Relaxed structures: Pa-3 PdSb2(100) on P42/mnm ZnF2(110)

1 cell of PdSb2(100) on 2 of ZnF2(110), with [001] along [001]; the film is strained by +2.0% and −3.5% in the plane and +1.0% along its normal. The learned potential PET-MAD placed the film on the substrate, for up to three pairs of terminations. DFT then relaxed up to 6 Å on each side of the interface, with the rest of the substrate held and the rest of the film rigid, and the same atoms of each slab alone.

The interface (48 F, 8 Pd, 16 Sb and 24 Zn atoms), relaxed in r2SCAN+rVV10:
96
Lattice="6.264 0 0 0 6.6227 0 0 0 46.08" pbc="T T F"
F 0.002 6.622 7.043
F 3.134 6.622 7.043
Zn 1.568 0.003 8.18
Zn 4.7 0.003 8.18
F 1.57 2.089 8.198
F 4.702 2.089 8.198
F 1.568 4.542 8.211
F 4.7 4.542 8.211
Zn 0.004 3.315 8.414
Zn 3.136 3.315 8.414
F 0 0.009 9.614
F 3.132 0.009 9.614
F 0.001 3.308 10.378
F 3.133 3.308 10.378
Zn 0.001 -0.001 11.611
Zn 3.133 -0.001 11.611
F 1.568 1.308 11.659
F 4.7 1.308 11.659
Zn 1.567 3.31 11.692
Zn 4.699 3.31 11.692
F 1.568 5.313 11.655
F 4.7 5.313 11.655
F 0 3.311 12.958
F 3.132 3.311 12.958
F 0 0 13.657
F 3.132 0 13.657
Zn 1.566 0 14.963
Zn 4.698 0 14.963
F 1.566 2.005 14.963
F 4.698 2.005 14.963
Zn 0 3.311 14.963
Zn 3.132 3.311 14.963
F 1.566 4.617 14.963
F 4.698 4.617 14.963
F 0 0 16.269
F 3.132 0 16.269
F 0 3.311 16.968
F 3.132 3.311 16.968
Zn 0 0 18.274
Zn 3.132 0 18.274
F 1.566 1.306 18.274
F 4.698 1.306 18.274
Zn 1.566 3.311 18.274
Zn 4.698 3.311 18.274
F 1.566 5.317 18.274
F 4.698 5.317 18.274
F 0 3.311 19.58
F 3.132 3.311 19.58
F 0 0 20.28
F 3.132 0 20.28
Zn 4.699 0.003 21.567
F 1.553 2.008 21.578
F 4.706 2.01 21.574
Zn 3.13 3.299 21.602
Zn 6.261 3.324 21.599
F 1.574 4.615 21.593
F 4.685 4.619 21.598
Zn 1.566 6.622 21.567
F 3.133 0.048 22.871
F 0.001 6.595 22.87
F 3.121 3.232 23.61
F 6.253 3.343 23.599
F 4.76 1.277 24.83
F 1.625 5.32 24.787
Zn 0.006 6.544 24.849
Zn 3.139 0.05 24.85
F 1.517 1.274 24.902
Zn 1.536 3.302 24.947
Zn 4.67 3.294 24.95
F 4.651 5.318 24.854
F 6.224 3.249 26.212
F 3.089 3.393 26.217
Sb 3.266 0.529 27.634
Sb 0.133 5.953 27.632
Pd 2.373 4.85 28.537
Pd 5.498 1.62 28.557
Sb 1.671 2.355 29.133
Sb 4.809 4.12 29.135
Sb 4.582 0.732 30.844
Sb 1.458 5.735 30.829
Pd 2.223 1.579 31.625
Pd 5.359 4.893 31.625
Sb 6.112 2.451 32.469
Sb 2.981 4.021 32.465
Sb 2.973 0.721 34.056
Sb 6.097 5.75 34.061
Pd 5.383 1.552 34.883
Pd 2.25 4.922 34.881
Sb 1.434 2.517 35.756
Sb 4.564 3.954 35.759
Sb 5.258 0.682 37.424
Sb 2.129 5.789 37.424
Pd 2.876 1.644 37.818
Pd 6.009 4.828 37.82
Sb 0.645 2.561 38.869
Sb 3.778 3.908 38.871

The strained slab of Pa-3 PdSb2(100) alone (8 Pd and 16 Sb atoms), relaxed in r2SCAN+rVV10:
24
Lattice="6.264 0 0 0 6.6227 0 0 0 25.6" pbc="T T F"
Sb 0.832 5.04 7.227
Sb 3.964 6.338 7.228
Pd 6.171 0.695 8.218
Pd 3.039 4.061 8.219
Sb 2.313 1.565 8.671
Sb 5.445 3.189 8.67
Sb 1.742 4.928 10.37
Sb 4.875 6.449 10.37
Pd 2.553 0.748 11.206
Pd 5.685 4.006 11.207
Sb 0.148 1.566 12.011
Sb 3.279 3.188 12.011
Sb 0.147 4.89 13.626
Sb 3.287 6.484 13.621
Pd 5.696 0.693 14.448
Pd 2.564 4.062 14.446
Sb 1.748 1.657 15.321
Sb 4.878 3.094 15.324
Sb 2.443 4.93 16.989
Sb 5.572 6.445 16.989
Pd 3.19 0.784 17.383
Pd 0.059 3.968 17.385
Sb 0.959 1.702 18.434
Sb 4.091 3.049 18.436
